Relaxed structures: VPd5

In VPd5, every V atom was replaced by Hf or Ta. Each began in the structure of VPd5, and the atoms and the lattice relaxed within its symmetry.

VPd5 (Cmmm), spin-polarized, relaxed in HSE06 (our DFT code):
{"group": "Cmmm", "cell": {"a": 3.89, "b": 11.651, "c": 3.943}, "sites": [["Pd", "2c", 0, 0.5, 0.5], ["Pd", "4i", 0, 0.3379, 0], ["Pd", "4j", 0, 0.1639, 0.5], ["V", "2a", 0, 0, 0]]}

VPd5 (Cmmm), spin-polarized, relaxed in WC (SIESTA):
{"group": "Cmmm", "cell": {"a": 3.85, "b": 11.449, "c": 3.878}, "sites": [["Pd", "2c", 0, 0.5, 0.5], ["Pd", "4i", 0, 0.3396, 0], ["Pd", "4j", 0, 0.1634, 0.5], ["V", "2a", 0, 0, 0]]}

TaPd5 (Cmmm), relaxed in PBEsol (our DFT code):
{"group": "Cmmm", "cell": {"a": 3.923, "b": 11.553, "c": 3.934}, "sites": [["Pd", "2c", 0, 0.5, 0.5], ["Pd", "4i", 0, 0.3397, 0], ["Pd", "4j", 0, 0.1643, 0.5], ["Ta", "2a", 0, 0, 0]]}

TaPd5 (Cmmm), relaxed in HSE06 (our DFT code):
{"group": "Cmmm", "cell": {"a": 3.945, "b": 11.632, "c": 3.96}, "sites": [["Pd", "2c", 0, 0.5, 0.5], ["Pd", "4i", 0, 0.3416, 0], ["Pd", "4j", 0, 0.163, 0.5], ["Ta", "2a", 0, 0, 0]]}

TaPd5 (Cmmm), relaxed in WC (SIESTA):
{"group": "Cmmm", "cell": {"a": 3.924, "b": 11.556, "c": 3.934}, "sites": [["Pd", "2c", 0, 0.5, 0.5], ["Pd", "4i", 0, 0.3398, 0], ["Pd", "4j", 0, 0.1645, 0.5], ["Ta", "2a", 0, 0, 0]]}

HfPd5 (Cmmm), held on the lattice of VPd5, relaxed in r2SCAN (our DFT code):
{"group": "Cmmm", "cell": {"a": 3.88, "b": 11.643, "c": 3.893}, "sites": [["Hf", "2a", 0, 0, 0], ["Pd", "2c", 0, 0.5, 0.5], ["Pd", "4i", 0, 0.3356, 0], ["Pd", "4j", 0, 0.167, 0.5]]}

HfPd5 (Cmmm), held on the lattice of VPd5, relaxed in PBEsol (our DFT code):
{"group": "Cmmm", "cell": {"a": 3.85, "b": 11.421, "c": 3.879}, "sites": [["Hf", "2a", 0, 0, 0], ["Pd", "2c", 0, 0.5, 0.5], ["Pd", "4i", 0, 0.335, 0], ["Pd", "4j", 0, 0.1673, 0.5]]}

HfPd5 (Cmmm), held on the lattice of VPd5, relaxed in HSE06 (our DFT code):
{"group": "Cmmm", "cell": {"a": 3.89, "b": 11.652, "c": 3.943}, "sites": [["Hf", "2a", 0, 0, 0], ["Pd", "2c", 0, 0.5, 0.5], ["Pd", "4i", 0, 0.3361, 0], ["Pd", "4j", 0, 0.1662, 0.5]]}
